Relaxed point defects in GaIn15N16 (P3m1)

Each is one defect in a periodic cell, named by the atoms that it adds and removes. Nearby atoms may have rearranged, and its site needn't be the most stable one. Unless it was free, the lattice is the bulk crystal's, which may come from another functional.

Ga in place of one N atom (Ga4In45N47, charge +2), loosely relaxed in r2SCAN+rVV10:
96
Lattice="0 0 11.3448 10.5445 6.0879 0 0 12.1757 0" pbc="T T T"
Ga 3.616 6.122 0.045
In 8.762 9.133 0.023
Ga 0.021 12.07 0.044
In 3.522 12.153 0.002
Ga 7.007 12.189 0.044
In 10.531 12.193 0.024
In 5.297 15.224 0.003
In 1.811 3.013 0.117
N 3.605 6.118 1.982
N 0.018 12.08 1.982
N 7.027 12.178 2.003
N 7.06 6.081 2.139
N 1.78 9.107 2.138
N 5.292 9.135 2.127
N 3.523 12.158 2.146
N 5.293 15.222 2.146
N 8.795 15.2 2.129
N 8.757 9.131 2.154
N 10.533 12.199 2.154
N 1.769 3.034 2.276
In 1.822 5.157 2.655
In 10.498 8.017 2.653
In 5.293 5.072 2.809
In 0.01 8.142 2.833
In 3.546 8.107 2.803
In 7.01 8.095 2.834
In 1.769 11.142 2.807
In 5.297 11.161 2.795
In 8.769 11.171 2.774
In 3.578 14.169 2.823
In 7.042 14.182 2.797
In 8.808 17.225 2.802
N 1.813 5.193 4.798
N 10.464 8.003 4.796
N 3.499 2.038 5.005
N 5.281 5.062 4.969
N 3.536 8.12 4.964
N 6.985 8.098 5.005
N 1.772 11.157 4.967
N 5.266 11.184 4.96
N 8.787 11.162 4.954
N 7.009 14.198 4.962
N 10.542 14.252 5.004
N 8.792 17.228 4.963
In 1.682 3.083 5.177
In 0.033 6.131 5.516
In 8.764 9.084 5.516
In 3.537 6.094 5.646
In 0.006 12.148 5.641
In 7.029 12.176 5.649
In 5.265 3.046 5.691
In 7.041 6.056 5.662
In 1.793 9.137 5.662
In 5.255 9.167 5.675
In 3.508 12.183 5.69
In 8.752 15.216 5.675
Ga 0.217 3.928 7.174
N 0.07 5.877 7.844
N 3.577 6.085 7.801
N 7.1 6.076 7.829
N 1.804 9.077 7.828
N 5.321 9.174 7.844
N 8.995 9.181 7.842
N 0.037 12.121 7.795
N 7.01 12.189 7.791
N 8.792 15.15 7.844
N 5.232 3.045 7.864
N 3.489 12.216 7.862
In 5.33 5.087 8.545
In 0.037 8.053 8.471
In 3.583 8.103 8.545
In 7.094 8.121 8.47
In 1.773 11.102 8.545
In 8.835 17.196 8.542
In 3.411 2.094 8.563
In 5.268 11.214 8.562
In 6.991 14.185 8.561
In 8.655 11.239 8.66
In 0.093 1.788 8.789
In 2.015 5.1 8.789
N 0.022 8.09 10.608
N 7.06 8.109 10.608
N 5.203 5.138 10.711
N 3.551 7.984 10.707
N 1.667 11.186 10.71
N 5.397 11.225 10.724
N 7.037 14.066 10.724
N 3.534 14.193 10.715
N 8.922 17.282 10.705
N 8.666 11.23 10.78
N 0.015 1.863 10.899
N 1.909 5.14 10.9
In 7.073 6.085 11.335
In 1.779 9.093 11.336
In 5.308 9.13 11.326
In 8.807 15.189 11.327

Ga in place of one N atom (Ga4In45N47, charge +4), loosely relaxed in r2SCAN+rVV10:
96
Lattice="0 0 11.3448 10.5445 6.0879 0 0 12.1757 0" pbc="T T T"
Ga 3.493 6.103 0.014
Ga 10.521 6.099 0.014
Ga 7.048 12.167 0.002
Ga 3.186 2.214 1.645
N 0.03 0.053 1.982
N 3.479 6.035 1.984
N 7.022 12.183 1.972
N 6.993 6.037 2.137
N 0.023 6.055 2.119
N 5.266 9.056 2.101
N 8.821 9.128 2.12
N 1.781 9.183 2.137
N 8.858 15.26 2.102
N 5.031 2.907 2.174
N 3.502 12.449 2.171
In 5.307 11.065 2.623
In 7.137 14.224 2.627
In 0.077 2.055 2.762
In 1.773 4.997 2.766
In 5.215 5.022 2.8
In 8.822 5.129 2.778
In 0.049 8.108 2.819
In 3.484 8.058 2.78
In 7.056 8.075 2.816
In 1.77 11.229 2.802
In 8.766 11.171 2.768
In 4.59 13.582 3.833
N 5.148 11.367 4.833
N 6.788 14.208 4.837
N 0.026 2.053 4.931
N 1.751 5.034 4.931
N 8.731 5.092 4.928
N 3.467 8.152 4.929
N 8.731 11.192 4.913
N 5.241 5.094 4.957
N 6.982 8.185 4.96
N 1.722 11.173 4.959
N 10.463 14.206 4.961
In 3.491 6.13 5.622
In 6.993 6.143 5.635
In 10.493 6.086 5.622
In 1.688 9.133 5.637
In 5.211 9.215 5.59
In 8.778 9.163 5.601
In 10.512 12.161 5.602
N 3.564 14.174 5.553
In 8.684 15.228 5.589
In 7.009 12.186 5.652
In 1.727 3.058 5.782
In 5.317 3.245 5.985
In 3.362 12.033 5.986
N 3.512 6.132 7.76
N 6.991 6.098 7.8
N 10.505 6.072 7.761
N 1.73 9.159 7.802
N 5.221 9.187 7.764
N 8.756 9.166 7.764
N 6.998 12.195 7.786
N 10.499 12.185 7.762
N 8.714 15.237 7.764
N 1.695 3.081 8.049
N 5.3 3.108 8.122
N 3.473 12.121 8.123
In 6.99 8.146 8.42
In 10.498 14.223 8.42
In 3.51 2.033 8.482
In 8.745 5.09 8.497
In 1.747 5.222 8.471
In 3.48 8.145 8.497
In 10.412 8.053 8.474
In 8.758 11.177 8.499
In 5.226 5.208 8.612
In 1.616 11.132 8.611
In 5.331 11.147 8.599
In 7.071 14.161 8.599
N 7.01 8.113 10.579
N 10.534 14.217 10.579
N 1.839 5.226 10.669
N 8.892 5.165 10.686
N 3.485 7.979 10.685
N 10.453 7.97 10.674
N 8.661 11.23 10.682
In 1.581 3.147 10.791
N 5.145 5.173 10.774
N 1.604 11.213 10.773
N 5.398 11.202 10.778
N 7.056 14.076 10.779
N 3.44 2.068 10.932
In 5.343 3.096 11.233
In 3.502 12.081 11.228
In 7.04 6.116 11.335
In 1.734 9.102 11.334
In 5.256 9.062 11.293
In 8.722 9.144 11.312
In 10.5 12.219 11.31
In 8.84 15.267 11.293

Ga in place of one N atom (Ga4In45N47, charge -2), loosely relaxed in r2SCAN+rVV10:
96
Lattice="0 0 11.3448 10.5445 6.0879 0 0 12.1757 0" pbc="T T T"
Ga 3.56 6.142 0.034
In 7.024 6.094 0.006
In 1.757 9.14 0.007
In 5.286 9.134 0.029
In 3.523 12.128 0.002
Ga 7.043 12.174 0.017
In 10.494 12.226 0.003
In 5.323 15.243 0.001
In 8.792 15.224 0.029
Ga 10.537 18.211 0.018
N 1.767 3.041 2.032
N 3.582 6.124 1.989
N 0.004 12.103 1.97
N 7.042 12.17 1.989
N 8.743 9.155 2.113
N 3.519 12.123 2.136
N 10.503 12.207 2.134
N 5.319 15.244 2.138
N 7.036 6.09 2.154
N 1.761 9.127 2.157
N 5.284 9.128 2.171
N 8.794 15.214 2.171
In 1.784 5.111 2.617
In 10.525 8.077 2.599
In 3.54 14.191 2.69
In 5.265 5.084 2.833
In 3.52 8.106 2.823
In 1.744 11.165 2.828
In 5.306 11.171 2.806
In 8.777 11.167 2.825
In 7.037 14.172 2.808
In 8.8 17.254 2.815
In 0.01 8.12 2.868
In 7.037 8.111 2.864
N 10.46 8.046 4.734
N 1.766 5.141 4.761
N 3.561 14.167 4.829
N 5.248 5.06 4.99
N 8.775 5.065 4.965
N 0.005 8.122 5.016
N 3.507 8.113 4.974
N 7.025 8.103 5.014
N 8.805 11.147 4.982
N 1.753 11.176 4.984
N 5.288 11.161 4.957
N 7.023 14.18 4.961
In 1.711 3.031 5.313
In 0.052 6.06 5.675
In 3.467 6.065 5.669
In 7.012 6.062 5.689
In 10.529 6.117 5.654
In 1.766 9.149 5.694
In 5.261 9.136 5.67
In 8.832 9.097 5.665
In 3.529 12.197 5.675
In 7.046 12.158 5.682
In 5.245 15.189 5.677
In 8.768 15.213 5.669
Ga 1.723 3.095 7.761
N 6.98 6.043 7.849
N 3.539 6.195 7.807
N 5.26 9.138 7.82
N 8.69 9.102 7.83
N 3.61 12.044 7.836
N 7.076 12.146 7.815
N 10.498 12.312 7.831
N 5.398 15.198 7.841
N 8.756 15.233 7.82
N 10.463 18.174 7.794
N 1.774 9.189 7.854
In 5.188 5.047 8.526
In 6.955 8.074 8.495
In 8.835 11.141 8.507
In 1.744 11.235 8.517
In 10.532 14.311 8.502
In 8.73 5.042 8.552
In 10.335 7.96 8.646
In 3.521 8.173 8.554
In 5.372 11.123 8.563
In 3.685 14.08 8.578
In 7.093 14.137 8.56
In 1.753 5.342 8.683
N 7.008 8.107 10.643
N 8.878 5.125 10.723
N 5.16 5.152 10.708
N 3.527 8.029 10.73
N 1.64 11.223 10.699
N 5.413 11.213 10.737
N 8.673 11.232 10.69
N 7.061 14.064 10.736
N 10.542 14.244 10.653
N 10.481 7.947 10.823
N 3.602 14.158 10.757
N 1.873 5.251 10.875
In 1.782 3.055 11.175
In 8.738 9.157 11.325

Ga in place of one N atom (Ga4In45N47, charge +3, atomic moments summing to 0.7 μB), loosely relaxed in r2SCAN+rVV10:
96
Lattice="0 0 11.3448 10.5445 6.0879 0 0 12.1757 0" pbc="T T T"
In 8.761 9.136 0.041
Ga 7.003 12.191 0.045
In 10.527 12.193 0.041
In 1.799 3.019 0.125
Ga 3.615 6.123 0.056
Ga 0.02 12.072 0.057
N 3.587 6.11 1.996
N 0.016 12.101 1.998
N 7.027 12.177 2
N 7.056 6.082 2.131
N 1.777 9.111 2.131
N 5.293 9.131 2.119
N 3.525 12.156 2.13
N 5.296 15.222 2.129
N 8.8 15.202 2.12
N 8.766 9.128 2.174
N 10.538 12.195 2.172
N 1.777 3.032 2.292
In 1.814 5.152 2.692
In 10.504 8.027 2.694
In 5.293 5.071 2.799
In 0.011 8.147 2.83
In 3.543 8.111 2.793
In 7.006 8.091 2.831
In 1.769 11.143 2.797
In 5.297 11.157 2.784
In 8.763 11.175 2.778
In 3.595 14.159 2.811
In 7.046 14.184 2.785
In 8.804 17.226 2.793
N 1.79 5.157 4.867
N 10.485 8.043 4.871
N 5.273 11.174 4.949
N 7.022 14.197 4.95
N 5.276 5.062 4.96
N 3.528 8.113 4.955
N 6.983 8.091 5.001
N 0.001 8.168 4.999
N 1.769 11.161 4.958
N 8.787 11.16 4.959
N 3.537 14.193 4.997
N 8.795 17.238 4.954
In 1.738 3.054 5.172
In 0.008 6.144 5.52
In 8.739 9.097 5.521
In 3.542 6.095 5.648
In 0.007 12.144 5.645
In 7.024 12.178 5.642
In 7.039 6.052 5.657
In 1.794 9.14 5.656
In 5.251 9.158 5.663
In 3.516 12.162 5.675
In 5.288 15.225 5.677
In 8.758 15.224 5.663
Ga 0.242 3.916 7.263
N 0.054 5.859 7.828
N 3.59 6.101 7.798
N 7.104 6.077 7.824
N 1.804 9.073 7.823
N 5.326 9.177 7.832
N 9.007 9.203 7.826
N 0.029 12.099 7.794
N 3.482 12.195 7.848
N 7.003 12.192 7.784
N 8.789 15.146 7.832
N 5.245 3.059 7.851
In 3.487 2.046 8.541
In 0.033 8.062 8.465
In 3.591 8.12 8.547
In 7.084 8.119 8.465
In 8.824 17.181 8.547
In 5.333 5.099 8.55
In 1.765 11.092 8.551
In 5.273 11.205 8.559
In 7 14.183 8.558
In 8.638 11.248 8.675
In 0.006 1.741 8.801
In 2.01 5.203 8.801
N 0.019 8.08 10.599
N 7.069 8.116 10.6
N 3.511 2.031 10.679
N 5.198 5.143 10.713
N 3.55 7.981 10.708
N 1.66 11.188 10.712
N 5.393 11.229 10.718
N 7.031 14.067 10.718
N 8.924 17.285 10.708
N 8.665 11.23 10.789
N 0.015 1.868 10.894
N 1.906 5.138 10.895
In 7.073 6.089 11.332
In 1.776 9.092 11.332
In 5.308 9.131 11.32
In 3.516 12.153 11.335
In 5.293 15.229 11.334
In 8.806 15.188 11.322

Ga in place of one N atom (Ga4In45N47, charge -1, atomic moments summing to 0.7 μB), loosely relaxed in r2SCAN+rVV10:
96
Lattice="0 0 11.3448 10.5445 6.0879 0 0 12.1757 0" pbc="T T T"
In 5.316 3.077 0.005
Ga 3.564 6.141 0.045
In 7.026 6.097 0.006
In 1.747 9.136 0.01
In 5.278 9.14 0.023
Ga 7.03 12.177 0.02
In 10.485 12.221 0.009
In 8.79 15.215 0.022
Ga 10.525 18.202 0.024
N 3.579 6.122 1.992
N 0 12.097 1.972
N 7.035 12.168 1.99
N 1.759 3.036 2.075
N 8.735 9.155 2.116
N 3.515 12.124 2.127
N 10.502 12.201 2.139
N 5.315 15.242 2.136
N 7.036 6.09 2.154
N 1.754 9.123 2.158
N 5.281 9.13 2.164
N 8.796 15.206 2.164
In 1.783 5.117 2.627
In 10.504 8.064 2.604
In 3.546 14.183 2.691
In 5.266 5.084 2.829
In 3.519 8.109 2.816
In 1.742 11.162 2.824
In 5.298 11.17 2.805
In 8.771 11.165 2.825
In 7.036 14.172 2.802
In 8.797 17.246 2.811
In 0.006 8.115 2.875
In 7.03 8.11 2.866
N 10.457 8.04 4.739
N 1.775 5.135 4.774
N 3.577 14.164 4.832
N 5.255 5.064 4.985
N 0.008 8.108 5.028
N 3.51 8.113 4.968
N 7.025 8.104 5.017
N 8.807 11.144 4.985
N 1.753 11.174 4.983
N 5.286 11.163 4.961
N 7.029 14.179 4.956
N 8.778 17.233 4.963
In 1.725 3.017 5.255
In 0.054 6.047 5.67
In 3.479 6.071 5.661
In 7.022 6.063 5.682
In 10.527 6.11 5.652
In 1.771 9.146 5.685
In 5.261 9.136 5.664
In 8.831 9.095 5.664
In 3.525 12.193 5.663
In 7.047 12.158 5.673
In 5.26 15.197 5.659
In 8.772 15.208 5.666
Ga 1.684 3.099 7.708
N 0.016 6.131 7.847
N 7.009 6.056 7.845
N 3.572 6.215 7.799
N 8.706 9.108 7.832
N 1.779 9.182 7.848
N 5.258 9.178 7.82
N 3.564 12.134 7.842
N 7.072 12.158 7.81
N 5.399 15.222 7.831
N 8.777 15.203 7.821
N 10.465 18.172 7.794
In 5.224 5.076 8.525
In 6.958 8.092 8.486
In 0.011 8.172 8.49
In 8.818 11.141 8.518
In 1.73 11.221 8.523
In 3.533 8.19 8.56
In 5.347 11.165 8.556
In 3.722 14.142 8.611
In 7.095 14.145 8.562
In 8.744 17.2 8.551
In 1.852 5.343 8.726
In 10.331 7.945 8.665
N 6.996 8.108 10.633
N 10.54 14.231 10.638
N 5.158 5.155 10.704
N 3.518 8.024 10.731
N 1.631 11.22 10.698
N 5.398 11.224 10.727
N 8.662 11.234 10.694
N 7.044 14.067 10.733
N 8.872 17.294 10.721
N 10.468 7.945 10.838
N 3.572 14.177 10.752
N 1.871 5.231 10.886
In 1.751 3.046 11.231
In 8.72 9.156 11.331
In 3.508 12.129 11.34

In in place of one N atom (Ga3In46N47, charge +2), loosely relaxed in r2SCAN+rVV10:
96
Lattice="0 0 11.3448 10.5445 6.0879 0 0 12.1757 0" pbc="T T T"
Ga 3.64 6.136 0.045
In 7.057 6.088 0.007
In 1.767 9.09 0
In 8.719 9.152 0.048
Ga 7.003 12.182 0.023
In 10.448 12.217 0.017
In 8.783 15.193 0.001
In 1.776 3.023 0.116
Ga 0 12.039 0.099
N 3.631 6.14 1.971
N 0.013 12.062 2.034
N 7.032 12.175 1.987
N 1.775 9.095 2.147
N 5.3 9.126 2.124
N 3.52 12.102 2.104
N 10.486 12.216 2.129
N 5.328 15.237 2.103
N 8.797 15.2 2.144
N 7.054 6.081 2.155
N 8.744 9.143 2.18
N 1.786 3.048 2.331
In 1.805 5.243 2.57
In 10.466 8.008 2.649
In 3.654 14.113 2.709
In 5.288 5.065 2.82
In 3.552 8.121 2.818
In 1.769 11.126 2.831
In 5.31 11.152 2.783
In 8.759 11.176 2.816
In 7.047 14.175 2.796
In 8.792 17.217 2.831
In 0.004 8.139 2.861
In 7.009 8.091 2.86
N 1.809 5.262 4.716
In 1.827 3.116 4.794
N 10.521 8.064 4.848
N 5.282 11.182 4.944
N 3.587 14.157 4.884
N 5.268 5.058 4.98
N 3.549 8.141 4.975
N 7.018 8.098 5.024
N 1.761 11.16 4.984
N 8.798 11.168 4.983
N 7.016 14.208 4.959
N 10.54 14.236 5.024
N 8.797 17.246 4.984
In 0.041 6.108 5.588
In 3.524 6.106 5.635
In 8.785 9.108 5.582
In 7.033 12.185 5.649
In 7.033 6.055 5.677
In 1.785 9.134 5.67
In 5.284 9.172 5.669
In 0.007 12.177 5.667
In 3.518 12.172 5.672
In 5.26 15.208 5.691
In 8.757 15.223 5.673
In 0.716 3.634 7.204
N 3.583 6.144 7.792
N 7.051 6.054 7.84
N 1.798 9.069 7.837
N 5.373 9.186 7.833
N 3.492 12.157 7.847
N 7.043 12.165 7.788
N 8.718 15.162 7.836
N 10.528 18.147 7.815
N 5.152 3.006 7.872
N 0.054 5.997 7.852
N 9.041 9.107 7.857
In 5.281 5.064 8.535
In 7.118 8.098 8.472
In 3.627 8.175 8.527
In 1.751 11.09 8.538
In 10.518 14.219 8.473
In 3.336 2.012 8.568
In 5.299 11.211 8.551
In 8.729 11.176 8.58
In 6.956 14.156 8.551
In 8.776 17.178 8.558
In 0.041 1.662 8.935
In 1.924 5.524 8.864
N 0.002 8.113 10.613
N 7.046 8.104 10.611
N 3.503 2.026 10.729
N 5.195 5.14 10.696
N 3.539 7.989 10.69
N 1.636 11.182 10.711
N 5.385 11.224 10.714
N 8.64 11.215 10.725
N 7.028 14.061 10.712
N 8.901 17.283 10.726
N 1.883 5.166 10.928
N 10.513 7.936 11.035
In 5.299 9.132 11.324
In 3.503 12.131 11.313
In 5.293 15.228 11.31

In in place of one N atom (Ga3In46N47, charge +4), loosely relaxed in r2SCAN+rVV10:
96
Lattice="0 0 11.3448 10.5445 6.0879 0 0 12.1757 0" pbc="T T T"
Ga 3.498 6.098 0.006
Ga 10.528 6.099 0.007
Ga 7.047 12.167 0.004
In 2.942 2.36 1.782
N 0.038 0.043 1.982
N 3.492 6.034 1.981
N 7.019 12.184 1.974
N 7.007 6.041 2.133
N 0.008 6.068 2.118
N 5.267 9.037 2.091
N 8.797 9.134 2.117
N 1.783 9.169 2.132
N 8.876 15.262 2.093
N 3.525 12.374 2.189
N 5.108 15.103 2.191
In 5.318 11.034 2.626
In 7.165 14.229 2.631
In 5.239 5.031 2.806
In 1.759 5.082 2.801
In 8.823 5.118 2.776
In 0.05 8.118 2.823
In 3.489 8.06 2.778
In 7.043 8.07 2.82
In 10.522 8.105 2.806
In 1.775 11.204 2.807
In 8.758 11.176 2.771
In 4.646 13.549 3.797
N 5.163 11.355 4.836
N 6.809 14.199 4.84
N 8.729 5.088 4.926
N 3.47 8.155 4.927
N 8.733 11.189 4.916
N 0.011 2.049 4.959
N 1.747 5.047 4.955
N 5.246 5.103 4.957
N 6.98 8.181 4.963
N 1.716 11.165 4.959
N 10.465 14.21 4.965
N 3.562 14.175 5.483
In 3.503 6.137 5.627
In 6.997 6.142 5.646
In 10.491 6.071 5.629
In 1.693 9.129 5.647
In 5.213 9.214 5.601
In 8.763 9.169 5.619
In 10.501 12.17 5.615
In 8.687 15.227 5.602
In 7.012 12.184 5.664
In 1.732 3.056 5.772
In 5.315 3.236 5.952
In 3.367 12.04 5.954
N 3.53 6.135 7.76
N 6.997 6.095 7.808
N 1.736 9.157 7.809
N 5.225 9.189 7.771
N 8.746 9.171 7.774
N 6.998 12.195 7.795
N 10.491 12.192 7.769
N 8.717 15.234 7.773
N 10.511 18.23 7.763
N 1.695 3.081 8.048
N 5.303 3.104 8.078
N 3.477 12.12 8.081
In 1.753 5.241 8.444
In 10.398 8.038 8.446
In 6.985 8.141 8.432
In 10.501 14.23 8.431
In 8.749 5.085 8.506
In 3.487 8.144 8.505
In 8.755 11.18 8.511
In 3.528 14.198 8.484
In 5.233 5.187 8.613
In 1.638 11.136 8.615
In 5.322 11.153 8.6
In 7.063 14.167 8.6
In 1.578 3.15 10.643
N 1.842 5.235 10.649
N 7.011 8.11 10.586
N 10.539 14.218 10.585
N 8.896 5.165 10.69
N 3.489 7.977 10.688
N 10.448 7.965 10.655
N 8.665 11.23 10.691
N 3.437 2.071 10.843
N 5.147 5.156 10.775
N 1.619 11.222 10.776
N 5.396 11.207 10.778
N 7.053 14.077 10.778
In 7.038 6.11 11.331
In 1.74 9.108 11.331
In 5.258 9.068 11.286
In 8.728 9.142 11.306
In 3.513 12.111 11.271
In 10.507 12.217 11.307
In 5.326 15.249 11.271
In 8.839 15.265 11.287

In in place of one N atom (Ga3In46N47, charge -2), loosely relaxed in r2SCAN+rVV10:
96
Lattice="0 0 11.3448 10.5445 6.0879 0 0 12.1757 0" pbc="T T T"
In 7.019 6.104 0.015
Ga 3.567 6.157 0.033
In 1.745 9.139 0.016
In 5.272 9.139 0.029
Ga 7.022 12.188 0.023
In 8.781 15.229 0.029
Ga 10.527 18.188 0.018
N 3.598 6.152 1.978
N 7.025 12.183 1.994
N 10.537 18.167 1.956
N 1.75 3.053 2.141
N 5.33 3.089 2.117
N 8.705 9.178 2.095
N 3.51 12.108 2.119
N 10.471 12.231 2.116
N 7.033 6.102 2.161
N 1.749 9.129 2.164
N 5.277 9.139 2.168
N 8.785 15.223 2.169
In 10.459 8.053 2.534
In 1.776 5.183 2.566
In 3.577 14.173 2.646
In 5.26 5.095 2.836
In 8.788 5.08 2.831
In 3.516 8.125 2.835
In 1.735 11.168 2.833
In 5.3 11.175 2.816
In 8.764 11.18 2.826
In 7.031 14.182 2.813
In 7.02 8.12 2.88
In 10.538 14.22 2.885
N 1.764 5.213 4.707
N 10.392 8.018 4.661
N 3.586 14.165 4.784
In 1.686 3.049 4.964
N 5.237 5.066 4.991
N 8.774 5.072 4.98
N 3.505 8.127 4.983
N 7.019 8.118 5.027
N 1.748 11.196 4.988
N 5.277 11.177 4.966
N 8.808 11.151 4.982
N 7.012 14.192 4.965
N 10.54 14.214 5.029
In 5.23 3.022 5.684
In 0.052 6.058 5.688
In 3.46 6.076 5.673
In 7.005 6.072 5.68
In 10.528 6.14 5.66
In 8.841 9.103 5.671
In 1.759 9.164 5.686
In 5.256 9.153 5.675
In 3.517 12.222 5.685
In 7.046 12.166 5.673
In 8.759 15.219 5.672
In 1.652 3.102 7.521
N 6.965 6.047 7.841
N 3.521 6.199 7.815
N 5.246 9.144 7.824
N 8.684 9.105 7.841
N 1.762 9.203 7.846
N 3.606 12.046 7.848
N 7.07 12.152 7.809
N 10.49 12.327 7.843
N 8.736 15.237 7.821
N 10.448 18.183 7.807
N 5.37 15.201 7.854
In 8.705 5.039 8.549
In 5.175 5.054 8.526
In 6.937 8.075 8.484
In 8.831 11.149 8.505
In 1.736 11.244 8.52
In 10.522 14.329 8.494
In 3.503 8.186 8.552
In 5.371 11.127 8.563
In 3.666 14.079 8.612
In 7.076 14.142 8.558
In 1.74 5.353 8.726
In 10.269 7.937 8.714
N 6.992 8.11 10.633
N 10.531 14.257 10.644
N 8.862 5.131 10.718
N 5.155 5.167 10.704
N 3.514 8.038 10.726
N 1.629 11.221 10.697
N 5.403 11.22 10.735
N 8.648 11.251 10.683
N 7.047 14.071 10.732
N 3.573 14.174 10.789
N 1.865 5.258 10.915
N 10.473 7.955 10.866
In 1.764 3.072 11.236
In 5.318 3.085 11.329
In 8.702 9.184 11.317
In 3.51 12.122 11.335
In 10.466 12.24 11.334

In in place of one N atom (Ga3In46N47, charge +3, atomic moments summing to 0.7 μB), loosely relaxed in r2SCAN+rVV10:
96
Lattice="0 0 11.3448 10.5445 6.0879 0 0 12.1757 0" pbc="T T T"
In 7.06 6.089 0
Ga 7.002 12.186 0.022
In 10.461 12.212 0.047
In 1.776 3.026 0.124
Ga 3.632 6.135 0.073
In 8.715 9.163 0.068
Ga 0.007 12.05 0.097
N 3.61 6.131 2.004
N 0.012 12.085 2.032
N 7.03 12.177 1.984
N 7.055 6.08 2.145
N 1.775 9.106 2.139
N 5.299 9.124 2.118
N 3.524 12.105 2.091
N 5.333 15.239 2.088
N 8.805 15.204 2.125
N 8.747 9.143 2.196
N 10.5 12.21 2.166
N 1.792 3.034 2.346
In 1.803 5.221 2.63
In 10.463 8.015 2.68
In 3.678 14.105 2.707
In 5.293 5.066 2.814
In 3.547 8.128 2.812
In 1.77 11.135 2.817
In 5.31 11.148 2.777
In 8.751 11.182 2.817
In 7.056 14.18 2.781
In 8.793 17.218 2.818
In 7.002 8.085 2.855
In 0.009 8.152 2.854
In 1.853 3.05 4.794
N 1.785 5.184 4.821
N 10.52 8.092 4.904
N 5.28 11.171 4.939
N 3.624 14.142 4.887
N 7.032 14.208 4.944
N 5.265 5.064 4.974
N 3.533 8.127 4.969
N 7.003 8.091 5.018
N 0.007 8.154 5.017
N 1.759 11.17 4.974
N 8.784 11.168 4.983
N 8.799 17.25 4.973
In 0.008 6.125 5.571
In 3.526 6.102 5.648
In 8.748 9.119 5.575
In 7.021 12.191 5.645
In 7.034 6.053 5.673
In 1.788 9.145 5.67
In 5.268 9.162 5.662
In 0.006 12.175 5.663
In 3.522 12.159 5.669
In 5.289 15.219 5.677
In 8.767 15.227 5.662
In 0.694 3.638 7.218
N 0.084 5.915 7.831
N 3.585 6.141 7.801
N 7.069 6.063 7.838
N 1.797 9.083 7.836
N 9.012 9.133 7.838
N 5.346 9.194 7.826
N 3.482 12.184 7.846
N 7.041 12.168 7.784
N 8.752 15.141 7.826
N 10.531 18.159 7.811
N 5.206 3.035 7.854
In 3.419 2.041 8.534
In 5.296 5.084 8.543
In 0.001 8.095 8.463
In 7.079 8.109 8.469
In 3.612 8.173 8.536
In 1.748 11.104 8.547
In 5.294 11.217 8.549
In 6.98 14.157 8.548
In 8.721 11.189 8.599
In 8.78 17.153 8.552
In 1.956 5.494 8.898
In 10.398 7.734 8.923
N 0.007 8.094 10.601
N 7.053 8.11 10.608
N 3.488 2.037 10.687
N 5.188 5.148 10.705
N 3.536 7.983 10.7
N 1.637 11.187 10.713
N 5.386 11.227 10.708
N 8.648 11.223 10.739
N 7.027 14.065 10.707
N 8.91 17.289 10.718
N 1.882 5.161 10.954
N 10.52 7.952 10.995
In 5.292 3.058 11.297
In 1.764 9.091 11.339
In 5.297 9.133 11.321
In 3.504 12.138 11.302
In 8.791 15.191 11.328

In in place of one N atom (Ga3In46N47, charge -1, atomic moments summing to 0.7 μB), loosely relaxed in r2SCAN+rVV10:
96
Lattice="0 0 11.3448 10.5445 6.0879 0 0 12.1757 0" pbc="T T T"
In 7.027 6.107 0.014
Ga 3.585 6.157 0.045
In 1.741 9.131 0.017
In 5.266 9.143 0.02
Ga 7.009 12.194 0.021
In 8.78 15.224 0.018
Ga 10.525 18.171 0.021
N 3.607 6.151 1.982
N 7.02 12.183 1.992
N 10.539 18.147 1.956
N 5.332 3.09 2.119
N 8.691 9.183 2.092
N 3.507 12.102 2.112
N 10.465 12.229 2.117
N 1.749 3.046 2.234
N 7.04 6.103 2.161
N 1.749 9.121 2.165
N 5.273 9.137 2.16
N 8.786 15.216 2.158
In 10.414 8.022 2.516
In 1.779 5.22 2.562
In 3.615 14.148 2.651
In 5.269 5.095 2.84
In 3.519 8.125 2.834
In 1.736 11.162 2.836
In 5.297 11.169 2.81
In 8.758 11.178 2.831
In 7.037 14.182 2.811
In 8.787 17.244 2.83
In 7.013 8.122 2.881
In 10.535 14.221 2.885
N 1.772 5.211 4.712
N 10.38 8.006 4.651
In 1.686 3.037 4.829
N 3.588 14.163 4.799
N 5.244 5.072 4.993
N 3.506 8.127 4.981
N 7.014 8.123 5.031
N 8.803 11.15 4.99
N 1.745 11.189 4.992
N 5.27 11.179 4.964
N 7.012 14.193 4.963
N 10.537 14.205 5.034
N 8.772 17.238 4.978
In 5.237 3.029 5.672
In 0.053 6.052 5.677
In 3.468 6.082 5.666
In 7.014 6.075 5.679
In 10.519 6.134 5.656
In 8.841 9.097 5.669
In 1.758 9.155 5.681
In 5.252 9.156 5.672
In 3.513 12.217 5.675
In 7.039 12.168 5.666
In 8.759 15.215 5.672
In 1.604 3.128 7.42
N 6.993 6.061 7.839
N 3.546 6.207 7.814
N 1.765 9.188 7.841
N 5.242 9.186 7.824
N 7.06 12.164 7.8
N 5.358 15.218 7.849
N 8.754 15.208 7.824
N 10.457 18.19 7.807
N 0.01 6.146 7.863
N 8.711 9.108 7.852
N 3.556 12.149 7.859
In 5.215 5.08 8.524
In 6.939 8.098 8.473
In 1.725 11.219 8.518
In 8.804 11.156 8.511
In 10.537 14.278 8.482
In 8.724 17.201 8.54
In 3.518 8.196 8.55
In 5.337 11.174 8.552
In 7.069 14.149 8.553
In 10.294 7.925 8.748
In 3.658 14.165 8.65
In 1.837 5.352 8.786
N 6.982 8.111 10.621
N 10.532 14.244 10.631
N 8.866 5.127 10.708
N 5.161 5.167 10.701
N 3.507 8.026 10.722
N 1.626 11.214 10.692
N 5.391 11.227 10.723
N 8.638 11.255 10.684
N 7.035 14.076 10.725
N 3.55 14.188 10.805
N 1.862 5.231 10.946
N 10.469 7.96 10.905
In 1.75 3.057 11.326
In 5.321 3.094 11.336
In 8.677 9.191 11.318
In 3.5 12.117 11.329
In 10.448 12.241 11.34
